Relaxed surfaces of V3Ni13Zn2 (Cmmm)

Miller indices refer to the conventional cell with roughly a = 3.5 Å, b = 31.9 Å, c = 3.5 Å. A slab's termination, or an adsorbate's site, needn't be the most stable one. Unless it was free, the lattice is the bulk crystal's, which may come from another functional.

A (010) slab (26 Ni, 6 V and 4 Zn atoms), relaxed in RPBE:
36
Lattice="3.5722 0 0 0 3.6119 0 0 0 45.4131" pbc="T T F"
Zn 0 1.806 7.298
Ni 1.786 0 7.409
Ni 0 0 9.186
Ni 1.786 1.806 9.181
V 1.786 0 10.946
Ni 0 1.806 10.889
Ni 0 0 12.727
Ni 1.786 1.806 12.731
Ni 1.786 0 14.532
V 0 1.806 14.532
Ni 0 0 16.331
Ni 1.786 1.806 16.326
V 1.786 0 18.129
Ni 0 1.806 18.161
Ni 0 0 19.871
Ni 1.786 1.806 19.882
Zn 0 1.806 21.7
Ni 1.786 0 21.795
Ni 1.786 1.806 23.618
Zn 0 0 23.713
Ni 1.786 0 25.531
Ni 0 1.806 25.542
Ni 0 0 27.253
V 1.786 1.806 27.284
Ni 1.786 0 29.087
Ni 0 1.806 29.082
V 0 0 30.881
Ni 1.786 1.806 30.881
Ni 1.786 0 32.683
Ni 0 1.806 32.686
Ni 0 0 34.524
V 1.786 1.806 34.467
Ni 1.786 0 36.232
Ni 0 1.806 36.227
Ni 1.786 1.806 38.004
Zn 0 0 38.115

A (010) slab with O added as an adsorbate (52 Ni, 1 O, 12 V and 8 Zn atoms), relaxed in RPBE with the first 64 atoms held:
73
Lattice="3.5722 3.6119 0 -3.5722 3.6119 0 0 0 45.4131" pbc="T T F"
Zn 0 1.806 6.048
Zn 0 5.418 6.048
Ni -1.786 3.612 6.159
Ni 1.786 3.612 6.159
Ni 0 0 7.936
Ni -1.786 1.806 7.931
Ni 1.786 1.806 7.931
Ni 0 3.612 7.936
Ni 0 1.806 9.639
Ni 0 5.418 9.639
V -1.786 3.612 9.696
V 1.786 3.612 9.696
Ni 0 0 11.477
Ni -1.786 1.806 11.481
Ni 1.786 1.806 11.481
Ni 0 3.612 11.477
V 0 1.806 13.282
Ni -1.786 3.612 13.282
Ni 1.786 3.612 13.282
V 0 5.418 13.282
Ni 0 0 15.081
Ni -1.786 1.806 15.076
Ni 1.786 1.806 15.076
Ni 0 3.612 15.081
Ni 0 1.806 16.911
V -1.786 3.612 16.879
V 1.786 3.612 16.879
Ni 0 5.418 16.911
Ni 0 0 18.621
Ni -1.786 1.806 18.632
Ni 1.786 1.806 18.632
Ni 0 3.612 18.621
Zn 0 1.806 20.45
Zn 0 5.418 20.45
Ni -1.786 3.612 20.545
Ni 1.786 3.612 20.545
Ni -1.786 1.806 22.368
Ni 1.786 1.806 22.368
Zn 0 0 22.463
Zn 0 3.612 22.463
Ni 0 1.806 24.292
Ni -1.786 3.612 24.281
Ni 1.786 3.612 24.281
Ni 0 5.418 24.292
Ni 0 0 26.003
V -1.786 1.806 26.034
V 1.786 1.806 26.034
Ni 0 3.612 26.003
Ni 0 1.806 27.832
Ni -1.786 3.612 27.837
Ni 1.786 3.612 27.837
Ni 0 5.418 27.832
V 0 0 29.631
Ni -1.786 1.806 29.631
Ni 1.786 1.806 29.631
V 0 3.612 29.631
Ni 0 1.806 31.436
Ni -1.786 3.612 31.433
Ni 1.786 3.612 31.433
Ni 0 5.418 31.436
V -1.786 1.806 33.217
V 1.786 1.806 33.217
Ni 0 0 33.274
Ni 0 3.612 33.274
Ni 0 1.806 34.912
Ni -1.786 3.612 34.982
Ni 1.786 3.612 34.982
Ni 0 5.418 35.041
Ni -1.666 1.806 36.856
Ni 1.666 1.806 36.856
Zn 0 3.763 36.869
Zn 0 7.073 36.869
O 0 1.806 37.758

A (010) slab with CO added as an adsorbate (1 C, 52 Ni, 1 O, 12 V and 8 Zn atoms), relaxed in RPBE with the first 64 atoms held:
74
Lattice="3.5722 3.6119 0 -3.5722 3.6119 0 0 0 45.4131" pbc="T T F"
Zn 0 1.806 6.048
Zn 0 5.418 6.048
Ni -1.786 3.612 6.159
Ni 1.786 3.612 6.159
Ni 0 0 7.936
Ni -1.786 1.806 7.931
Ni 1.786 1.806 7.931
Ni 0 3.612 7.936
Ni 0 1.806 9.639
Ni 0 5.418 9.639
V -1.786 3.612 9.696
V 1.786 3.612 9.696
Ni 0 0 11.477
Ni -1.786 1.806 11.481
Ni 1.786 1.806 11.481
Ni 0 3.612 11.477
V 0 1.806 13.282
Ni -1.786 3.612 13.282
Ni 1.786 3.612 13.282
V 0 5.418 13.282
Ni 0 0 15.081
Ni -1.786 1.806 15.076
Ni 1.786 1.806 15.076
Ni 0 3.612 15.081
Ni 0 1.806 16.911
V -1.786 3.612 16.879
V 1.786 3.612 16.879
Ni 0 5.418 16.911
Ni 0 0 18.621
Ni -1.786 1.806 18.632
Ni 1.786 1.806 18.632
Ni 0 3.612 18.621
Zn 0 1.806 20.45
Zn 0 5.418 20.45
Ni -1.786 3.612 20.545
Ni 1.786 3.612 20.545
Ni -1.786 1.806 22.368
Ni 1.786 1.806 22.368
Zn 0 0 22.463
Zn 0 3.612 22.463
Ni 0 1.806 24.292
Ni -1.786 3.612 24.281
Ni 1.786 3.612 24.281
Ni 0 5.418 24.292
Ni 0 0 26.003
V -1.786 1.806 26.034
V 1.786 1.806 26.034
Ni 0 3.612 26.003
Ni 0 1.806 27.832
Ni -1.786 3.612 27.837
Ni 1.786 3.612 27.837
Ni 0 5.418 27.832
V 0 0 29.631
Ni -1.786 1.806 29.631
Ni 1.786 1.806 29.631
V 0 3.612 29.631
Ni 0 1.806 31.436
Ni -1.786 3.612 31.433
Ni 1.786 3.612 31.433
Ni 0 5.418 31.436
V -1.786 1.806 33.217
V 1.786 1.806 33.217
Ni 0 0 33.274
Ni 0 3.612 33.274
Ni 0.022 1.806 34.981
Ni -1.786 3.628 34.985
Ni 1.786 3.596 34.985
Ni -0.022 5.418 34.982
Ni -1.786 1.806 36.697
Zn 0 -0.001 36.835
Zn 0 3.612 36.835
Ni 1.785 1.806 37.027
C 1.783 1.805 38.798
O 1.781 1.804 39.958

A (010) slab with CO added as an adsorbate (1 C, 52 Ni, 1 O, 12 V and 8 Zn atoms), relaxed in RPBE with the first 64 atoms held:
74
Lattice="3.5722 3.6119 0 -3.5722 3.6119 0 0 0 45.4131" pbc="T T F"
Zn 0 1.806 6.048
Zn 0 5.418 6.048
Ni -1.786 3.612 6.159
Ni 1.786 3.612 6.159
Ni 0 0 7.936
Ni -1.786 1.806 7.931
Ni 1.786 1.806 7.931
Ni 0 3.612 7.936
Ni 0 1.806 9.639
Ni 0 5.418 9.639
V -1.786 3.612 9.696
V 1.786 3.612 9.696
Ni 0 0 11.477
Ni -1.786 1.806 11.481
Ni 1.786 1.806 11.481
Ni 0 3.612 11.477
V 0 1.806 13.282
Ni -1.786 3.612 13.282
Ni 1.786 3.612 13.282
V 0 5.418 13.282
Ni 0 0 15.081
Ni -1.786 1.806 15.076
Ni 1.786 1.806 15.076
Ni 0 3.612 15.081
Ni 0 1.806 16.911
V -1.786 3.612 16.879
V 1.786 3.612 16.879
Ni 0 5.418 16.911
Ni 0 0 18.621
Ni -1.786 1.806 18.632
Ni 1.786 1.806 18.632
Ni 0 3.612 18.621
Zn 0 1.806 20.45
Zn 0 5.418 20.45
Ni -1.786 3.612 20.545
Ni 1.786 3.612 20.545
Ni -1.786 1.806 22.368
Ni 1.786 1.806 22.368
Zn 0 0 22.463
Zn 0 3.612 22.463
Ni 0 1.806 24.292
Ni -1.786 3.612 24.281
Ni 1.786 3.612 24.281
Ni 0 5.418 24.292
Ni 0 0 26.003
V -1.786 1.806 26.034
V 1.786 1.806 26.034
Ni 0 3.612 26.003
Ni 0 1.806 27.832
Ni -1.786 3.612 27.837
Ni 1.786 3.612 27.837
Ni 0 5.418 27.832
V 0 0 29.631
Ni -1.786 1.806 29.631
Ni 1.786 1.806 29.631
V 0 3.612 29.631
Ni 0 1.806 31.436
Ni -1.786 3.612 31.433
Ni 1.786 3.612 31.433
Ni 0 5.418 31.436
V -1.786 1.806 33.217
V 1.786 1.806 33.217
Ni 0 0 33.274
Ni 0 3.612 33.274
Ni 0 1.806 34.888
Ni -1.786 3.612 35.038
Ni 1.787 3.611 35.038
Ni 0.001 5.417 34.951
Zn 0 3.985 36.893
Zn 0 6.849 36.893
Ni -1.306 1.805 36.97
Ni 1.305 1.805 36.971
C -0.002 1.802 38.347
O -0.001 1.801 39.534
